Relaxed structures: Pnnm RuP2(010) on I-42m Cu2CdSnTe4(101)

6 cells of RuP2(010) on 2 of Cu2CdSnTe4(101), with [102] along [11-1]; the film is strained by −1.0% and −1.9% in the plane and +0.5% along its normal. The learned potential PET-MAD placed the film on the substrate, for up to three pairs of terminations. DFT then relaxed up to 6 Å on each side of the interface, with the rest of the substrate held and the rest of the film rigid, and the same atoms of each slab alone.

The interface (8 Cd, 16 Cu, 96 P, 48 Ru, 8 Sn and 32 Te atoms), relaxed in r2SCAN+rVV10:
208
Lattice="-3.1068 6.9127 0 -9.3205 -6.9127 0 0 0 57.6" pbc="T T F"
Te -10.377 0.391 6.501
Te -4.164 0.391 6.501
Cu -5.933 -1.012 7.367
Cu -2.826 5.901 7.367
Cd -8.716 -4.82 8.061
Cd -5.61 2.093 8.061
Te -7.907 -2.07 8.369
Te -4.8 4.843 8.369
Cu -9.545 -0.042 8.896
Cu -3.331 -0.042 8.896
Te -7.81 1.739 9.801
Te -1.597 1.739 9.801
Sn -6.188 -2.861 10.421
Sn -3.082 4.052 10.421
Te -10.894 -0.603 11.022
Te -4.681 -0.603 11.022
Cu -9.32 -5.62 11.805
Cu -6.214 1.293 11.805
Te -7.755 -3.736 12.581
Te -4.648 3.177 12.581
Cd -9.32 -1.465 13.192
Cd -3.107 -1.465 13.192
Te -7.755 0.805 13.803
Te -1.541 0.805 13.803
Cu -6.214 -4.223 14.58
Cu -3.107 2.689 14.58
Te -10.886 -2.328 15.379
Te -4.673 -2.328 15.379
Sn -6.214 -0.069 15.968
Sn -3.107 6.844 15.968
Te -7.78 -4.722 16.556
Te -4.673 2.19 16.556
Cu -9.32 -2.827 17.355
Cu -6.214 4.086 17.355
Te -7.755 -0.943 18.132
Te -1.541 -0.943 18.132
Cd -9.321 1.327 18.743
Cd -3.107 1.327 18.743
Te -10.861 -3.315 19.354
Te -4.648 -3.315 19.354
Cu -6.214 -1.431 20.131
Cu -3.107 5.482 20.131
Te -10.886 0.465 20.93
Te -4.673 0.465 20.93
Sn -9.32 -4.189 21.518
Sn -6.214 2.724 21.518
Te -7.78 -1.93 22.107
Te -4.673 4.983 22.107
Cu -9.242 0.049 22.834
Cu -3.159 -0.054 22.937
Te -1.608 1.91 23.583
Te -7.676 1.866 23.701
Cd -6.08 -2.784 24.191
Cd -3.077 4.243 24.408
Te -10.747 -0.44 24.881
Te -4.892 -0.362 24.872
Cu -9.061 -5.281 25.301
Sn -2.755 -1.437 26.439
Te -7.997 -3.336 26.473
Cu -5.682 1.062 26.859
Te -3.657 2.614 26.88
Te -1.354 0.974 27.105
Te -7.455 2.931 27.402
Sn -9.772 -1.094 27.501
P -8.233 -4.288 28.917
P -3.623 -0.867 28.938
P -6.085 0.249 28.867
P -4.13 5.065 28.947
P -10.814 -2.959 29.029
P -8.697 1.552 29.159
Ru -8.147 -0.591 29.728
Ru -10.74 0.543 29.718
Ru -0.907 1.704 29.678
Ru -3.473 2.958 29.674
Ru -5.59 -1.832 29.811
Ru -6.154 3.93 29.792
P -7.598 -2.765 30.419
P -2.959 0.72 30.371
P -5.439 1.779 30.397
P -3.457 6.49 30.46
P -10.134 -1.555 30.551
P -8.079 3.01 30.611
P -9.932 -4.498 31.872
P -5.262 -1.071 31.898
P -7.816 0.092 31.903
P -10.437 1.252 31.89
P -3.182 3.575 31.865
P -5.755 4.688 31.891
Ru -7.936 -3.539 32.649
Ru -3.265 -0.078 32.621
Ru -5.832 1.075 32.649
Ru -10.505 -2.35 32.676
Ru -8.435 2.229 32.702
Ru -3.774 5.714 32.658
P -5.942 -2.549 33.416
P -8.504 -1.39 33.413
P -11.11 -0.221 33.411
P -1.281 0.93 33.388
P -3.843 2.075 33.381
P -6.428 3.21 33.416
P -8.254 -4.261 34.858
P -10.844 -3.109 34.858
P -3.594 -0.805 34.858
P -6.183 0.347 34.858
P -8.772 1.499 34.858
P -4.112 4.956 34.858
Ru -5.59 -1.794 35.61
Ru -8.179 -0.642 35.61
Ru -10.768 0.51 35.61
Ru -0.929 1.662 35.61
Ru -3.519 2.814 35.61
Ru -6.108 3.966 35.61
P -7.587 -2.785 36.368
P -10.176 -1.633 36.368
P -2.927 0.671 36.368
P -5.516 1.823 36.368
P -8.105 2.976 36.368
P -3.445 6.432 36.368
P -9.918 -4.513 37.816
P -5.257 -1.056 37.816
P -7.846 0.096 37.816
P -10.435 1.248 37.816
P -3.186 3.552 37.816
P -5.775 4.704 37.816
Ru -7.919 -3.523 38.572
Ru -10.508 -2.371 38.572
Ru -3.259 -0.067 38.572
Ru -5.848 1.085 38.572
Ru -8.437 2.237 38.572
Ru -3.777 5.694 38.572
P -5.923 -2.533 39.326
P -8.512 -1.381 39.326
P -11.101 -0.229 39.326
P -1.263 0.923 39.326
P -3.852 2.076 39.326
P -6.441 3.228 39.326
P -8.254 -4.261 40.777
P -10.844 -3.109 40.777
P -3.594 -0.805 40.777
P -6.183 0.347 40.777
P -8.772 1.499 40.777
P -4.112 4.956 40.777
Ru -5.59 -1.794 41.529
Ru -8.179 -0.642 41.529
Ru -10.768 0.51 41.529
Ru -0.929 1.662 41.529
Ru -3.519 2.814 41.529
Ru -6.108 3.966 41.529
P -7.587 -2.785 42.287
P -10.176 -1.633 42.287
P -2.927 0.671 42.287
P -5.516 1.823 42.287
P -8.105 2.976 42.287
P -3.445 6.432 42.287
P -9.918 -4.513 43.735
P -5.257 -1.056 43.735
P -7.846 0.096 43.735
P -10.435 1.248 43.735
P -3.186 3.552 43.735
P -5.775 4.704 43.735
Ru -7.919 -3.523 44.491
Ru -10.508 -2.371 44.491
Ru -3.259 -0.067 44.491
Ru -5.848 1.085 44.491
Ru -8.437 2.237 44.491
Ru -3.777 5.694 44.491
P -5.923 -2.533 45.245
P -8.512 -1.381 45.245
P -11.101 -0.229 45.245
P -1.263 0.923 45.245
P -3.852 2.076 45.245
P -6.441 3.228 45.245
P -8.254 -4.267 46.704
P -10.843 -3.115 46.704
P -3.594 -0.81 46.704
P -6.183 0.342 46.704
P -8.772 1.494 46.704
P -4.112 4.95 46.704
Ru -5.586 -1.79 47.43
Ru -8.175 -0.638 47.43
Ru -10.764 0.514 47.43
Ru -0.925 1.666 47.43
Ru -3.514 2.818 47.43
Ru -6.103 3.97 47.43
P -7.58 -2.773 48.213
P -10.169 -1.621 48.213
P -2.92 0.684 48.213
P -5.509 1.836 48.213
P -8.098 2.988 48.213
P -3.438 6.444 48.213
P -9.902 -4.486 49.641
P -5.242 -1.03 49.641
P -7.831 0.122 49.641
P -10.42 1.274 49.641
P -3.17 3.578 49.641
P -5.759 4.73 49.641
Ru -7.901 -3.489 50.305
Ru -10.49 -2.337 50.305
Ru -3.241 -0.033 50.305
Ru -5.83 1.119 50.305
Ru -8.419 2.271 50.305
Ru -3.759 5.728 50.305
P -5.908 -2.496 51.142
P -8.497 -1.344 51.142
P -11.086 -0.192 51.142
P -1.247 0.96 51.142
P -3.836 2.112 51.142
P -6.425 3.264 51.142

The strained slab of Pnnm RuP2(010) alone (96 P and 48 Ru atoms), relaxed in r2SCAN+rVV10:
144
Lattice="-3.1068 6.9127 0 -9.3205 -6.9127 0 0 0 35.84" pbc="T T F"
P -8.263 -4.207 6.758
P -10.852 -3.055 6.758
P -3.602 -0.751 6.758
P -6.191 0.402 6.758
P -8.78 1.554 6.758
P -4.12 5.01 6.758
Ru -5.588 -1.72 7.689
Ru -8.177 -0.568 7.689
Ru -10.766 0.584 7.689
Ru -0.928 1.736 7.689
Ru -3.517 2.888 7.689
Ru -6.106 4.04 7.689
P -7.611 -2.764 8.306
P -10.2 -1.611 8.306
P -2.951 0.693 8.306
P -5.54 1.845 8.306
P -8.129 2.997 8.306
P -3.469 6.453 8.306
P -9.945 -4.497 9.764
P -5.285 -1.041 9.764
P -7.874 0.111 9.764
P -10.463 1.263 9.764
P -3.213 3.568 9.764
P -5.803 4.72 9.764
Ru -7.952 -3.513 10.529
Ru -10.541 -2.361 10.529
Ru -3.292 -0.056 10.529
Ru -5.881 1.096 10.529
Ru -8.47 2.248 10.529
Ru -3.81 5.704 10.529
P -5.962 -2.533 11.274
P -8.551 -1.38 11.274
P -11.14 -0.228 11.274
P -1.302 0.924 11.274
P -3.891 2.076 11.274
P -6.48 3.228 11.274
P -8.286 -4.247 12.727
P -10.875 -3.095 12.727
P -3.625 -0.791 12.727
P -6.215 0.361 12.727
P -8.803 1.513 12.727
P -4.143 4.97 12.727
Ru -5.621 -1.78 13.479
Ru -8.21 -0.628 13.479
Ru -10.799 0.524 13.479
Ru -0.961 1.676 13.479
Ru -3.55 2.828 13.479
Ru -6.139 3.98 13.479
P -7.618 -2.771 14.237
P -10.207 -1.619 14.237
P -2.958 0.685 14.237
P -5.547 1.837 14.237
P -8.136 2.99 14.237
P -3.476 6.446 14.237
P -9.949 -4.499 15.685
P -5.289 -1.042 15.685
P -7.878 0.11 15.685
P -10.467 1.262 15.685
P -3.217 3.566 15.685
P -5.806 4.718 15.685
Ru -7.95 -3.509 16.441
Ru -10.539 -2.357 16.441
Ru -3.29 -0.053 16.441
Ru -5.879 1.099 16.441
Ru -8.468 2.251 16.441
Ru -3.808 5.708 16.441
P -5.954 -2.519 17.195
P -8.543 -1.367 17.195
P -11.132 -0.215 17.195
P -1.294 0.937 17.195
P -3.883 2.09 17.195
P -6.472 3.242 17.195
P -8.286 -4.247 18.646
P -10.875 -3.095 18.646
P -3.625 -0.791 18.646
P -6.215 0.361 18.646
P -8.803 1.513 18.646
P -4.143 4.97 18.646
Ru -5.621 -1.78 19.398
Ru -8.21 -0.628 19.398
Ru -10.799 0.524 19.398
Ru -0.961 1.676 19.398
Ru -3.55 2.828 19.398
Ru -6.139 3.98 19.398
P -7.618 -2.771 20.156
P -10.207 -1.619 20.156
P -2.958 0.685 20.156
P -5.547 1.837 20.156
P -8.136 2.99 20.156
P -3.476 6.446 20.156
P -9.949 -4.499 21.604
P -5.289 -1.042 21.604
P -7.878 0.11 21.604
P -10.467 1.262 21.604
P -3.217 3.566 21.604
P -5.806 4.718 21.604
Ru -7.95 -3.509 22.36
Ru -10.539 -2.357 22.36
Ru -3.29 -0.053 22.36
Ru -5.879 1.099 22.36
Ru -8.468 2.251 22.36
Ru -3.808 5.708 22.36
P -5.954 -2.519 23.114
P -8.543 -1.367 23.114
P -11.132 -0.215 23.114
P -1.294 0.937 23.114
P -3.883 2.09 23.114
P -6.472 3.242 23.114
P -8.286 -4.253 24.573
P -10.875 -3.101 24.573
P -3.625 -0.796 24.573
P -6.214 0.356 24.573
P -8.803 1.508 24.573
P -4.143 4.964 24.573
Ru -5.617 -1.776 25.299
Ru -8.206 -0.624 25.299
Ru -10.795 0.528 25.299
Ru -0.957 1.68 25.299
Ru -3.546 2.832 25.299
Ru -6.135 3.984 25.299
P -7.611 -2.759 26.081
P -10.2 -1.607 26.081
P -2.951 0.698 26.081
P -5.54 1.85 26.081
P -8.129 3.002 26.081
P -3.469 6.458 26.081
P -9.933 -4.472 27.51
P -5.273 -1.016 27.51
P -7.862 0.136 27.51
P -10.451 1.288 27.51
P -3.202 3.592 27.51
P -5.791 4.744 27.51
Ru -7.932 -3.475 28.174
Ru -10.521 -2.323 28.174
Ru -3.272 -0.019 28.174
Ru -5.861 1.133 28.174
Ru -8.45 2.285 28.174
Ru -3.79 5.742 28.174
P -5.939 -2.482 29.011
P -8.528 -1.33 29.011
P -11.117 -0.178 29.011
P -1.279 0.974 29.011
P -3.868 2.126 29.011
P -6.457 3.278 29.011

The interface (8 Cd, 16 Cu, 96 P, 48 Ru, 8 Sn and 32 Te atoms), relaxed in r2SCAN+rVV10:
208
Lattice="-3.1068 6.9127 0 -9.3205 -6.9127 0 0 0 57.6" pbc="T T F"
Te -7.953 1.602 6.518
Te -1.74 1.602 6.518
Te -10.712 -0.625 7.343
Te -4.498 -0.625 7.343
Sn -5.81 -3.057 7.584
Sn -2.703 3.855 7.584
Cu -9.253 -5.799 8.341
Cu -6.146 1.114 8.341
Te -7.888 -3.772 9.248
Te -4.781 3.14 9.248
Cd -9.384 -1.401 9.749
Cd -3.17 -1.401 9.749
Te -7.711 0.783 10.387
Te -1.497 0.783 10.387
Cu -6.203 -4.242 11.161
Cu -3.097 2.671 11.161
Te -10.886 -2.328 11.985
Te -4.673 -2.328 11.985
Sn -6.214 -0.069 12.574
Sn -3.107 6.844 12.574
Te -7.78 -4.722 13.162
Te -4.673 2.19 13.162
Cu -9.32 -2.827 13.961
Cu -6.214 4.086 13.961
Te -7.755 -0.943 14.738
Te -1.541 -0.943 14.738
Cd -9.321 1.327 15.349
Cd -3.107 1.327 15.349
Te -10.861 -3.315 15.96
Te -4.648 -3.315 15.96
Cu -6.214 -1.431 16.737
Cu -3.107 5.482 16.737
Te -10.886 0.465 17.536
Te -4.673 0.465 17.536
Sn -9.32 -4.189 18.124
Sn -6.214 2.724 18.124
Te -7.78 -1.93 18.713
Te -4.673 4.983 18.713
Cu -9.32 -0.034 19.512
Cu -3.107 -0.034 19.512
Te -7.755 1.85 20.289
Te -1.541 1.85 20.289
Cd -6.214 -2.793 20.9
Cd -3.107 4.12 20.9
Te -10.861 -0.522 21.511
Te -4.648 -0.522 21.511
Cu -9.321 -5.551 22.287
Cu -6.214 1.362 22.287
Te -7.794 -3.669 23.093
Te -4.613 3.217 23.056
Sn -2.922 -1.329 23.508
Sn -9.389 -1.427 23.695
Te -7.739 0.72 24.331
Te -1.471 0.884 24.387
Cu -6.151 -4.238 24.946
Cu -3.039 2.83 25.058
Te -4.425 -2.421 25.54
Te -11.184 -1.886 25.762
Cd -6.16 -0.318 26.42
Te -4.424 1.763 26.962
Cd -1.175 -0.243 27.125
Cu -5.588 4.1 27.232
Te -7.317 -3.874 27.315
Cu -9.718 -3.033 27.383
P -6.247 -0.85 28.944
P -8.715 0.272 28.854
P -1.491 2.692 28.934
P -4.064 3.907 28.949
P -3.658 -1.935 28.972
P -8.219 -5.435 29.134
Ru -0.901 0.542 29.72
Ru -3.513 1.73 29.696
Ru -5.645 -2.982 29.755
Ru -8.209 -1.855 29.813
Ru -10.729 -0.638 29.782
Ru -6.078 2.863 29.763
P -2.937 -0.451 30.419
P -5.513 0.665 30.392
P -8.085 1.769 30.394
P -10.2 -2.814 30.515
P -3.447 5.332 30.486
P -7.579 -3.945 30.575
P -5.256 -2.251 31.868
P -7.868 -1.098 31.896
P -10.437 0.059 31.894
P -0.622 1.223 31.902
P -3.205 2.38 31.859
P -5.793 3.533 31.872
Ru -3.279 -1.228 32.648
Ru -5.872 -0.113 32.623
Ru -8.445 1.043 32.642
Ru -3.803 4.525 32.65
Ru -7.936 -4.717 32.686
Ru -10.529 -3.557 32.682
P -5.93 -3.733 33.398
P -8.54 -2.58 33.419
P -11.134 -1.423 33.405
P -1.291 -0.26 33.409
P -3.883 0.899 33.384
P -6.456 2.033 33.388
P -8.276 -5.448 34.855
P -3.615 -1.992 34.855
P -6.204 -0.84 34.855
P -8.793 0.313 34.855
P -1.544 2.617 34.855
P -4.133 3.769 34.855
Ru -5.611 -2.981 35.608
Ru -8.2 -1.829 35.608
Ru -10.789 -0.677 35.608
Ru -0.951 0.475 35.608
Ru -3.54 1.627 35.608
Ru -6.129 2.779 35.608
P -7.608 -3.972 36.365
P -10.197 -2.82 36.365
P -2.948 -0.516 36.365
P -5.537 0.637 36.365
P -8.126 1.789 36.365
P -3.466 5.245 36.365
P -5.279 -2.243 37.814
P -7.868 -1.091 37.814
P -10.457 0.061 37.814
P -0.618 1.213 37.814
P -3.207 2.365 37.814
P -5.796 3.517 37.814
Ru -7.94 -4.71 38.569
Ru -10.529 -3.558 38.569
Ru -3.28 -1.254 38.569
Ru -5.869 -0.102 38.569
Ru -8.458 1.05 38.569
Ru -3.798 4.507 38.569
P -5.944 -3.72 39.323
P -8.533 -2.568 39.323
P -11.122 -1.415 39.323
P -1.284 -0.263 39.323
P -3.873 0.889 39.323
P -6.462 2.041 39.323
P -8.276 -5.448 40.774
P -3.615 -1.992 40.774
P -6.204 -0.84 40.774
P -8.793 0.313 40.774
P -1.544 2.617 40.774
P -4.133 3.769 40.774
Ru -5.611 -2.981 41.527
Ru -8.2 -1.829 41.527
Ru -10.789 -0.677 41.527
Ru -0.951 0.475 41.527
Ru -3.54 1.627 41.527
Ru -6.129 2.779 41.527
P -7.608 -3.972 42.284
P -10.197 -2.82 42.284
P -2.948 -0.516 42.284
P -5.537 0.637 42.284
P -8.126 1.789 42.284
P -3.466 5.245 42.284
P -5.279 -2.243 43.733
P -7.868 -1.091 43.733
P -10.457 0.061 43.733
P -0.618 1.213 43.733
P -3.207 2.365 43.733
P -5.796 3.517 43.733
Ru -7.94 -4.71 44.488
Ru -10.529 -3.558 44.488
Ru -3.28 -1.254 44.488
Ru -5.869 -0.102 44.488
Ru -8.458 1.05 44.488
Ru -3.798 4.507 44.488
P -5.944 -3.72 45.242
P -8.533 -2.568 45.242
P -11.122 -1.415 45.242
P -1.284 -0.263 45.242
P -3.873 0.889 45.242
P -6.462 2.041 45.242
P -8.275 -5.453 46.701
P -3.615 -1.997 46.701
P -6.204 -0.845 46.701
P -8.793 0.307 46.701
P -1.544 2.611 46.701
P -4.133 3.763 46.701
Ru -5.607 -2.977 47.427
Ru -8.196 -1.825 47.427
Ru -10.785 -0.673 47.427
Ru -0.947 0.479 47.427
Ru -3.535 1.631 47.427
Ru -6.125 2.784 47.427
P -7.601 -3.96 48.21
P -10.19 -2.807 48.21
P -2.941 -0.503 48.21
P -5.53 0.649 48.21
P -8.119 1.801 48.21
P -3.459 5.257 48.21
P -5.263 -2.217 49.638
P -7.852 -1.065 49.638
P -10.441 0.087 49.638
P -0.603 1.239 49.638
P -3.192 2.392 49.638
P -5.78 3.544 49.638
Ru -7.922 -4.676 50.303
Ru -10.511 -3.524 50.303
Ru -3.262 -1.22 50.303
Ru -5.851 -0.068 50.303
Ru -8.44 1.084 50.303
Ru -3.78 4.541 50.303
P -5.929 -3.683 51.139
P -8.518 -2.531 51.139
P -11.107 -1.379 51.139
P -1.268 -0.227 51.139
P -3.858 0.925 51.139
P -6.447 2.078 51.139
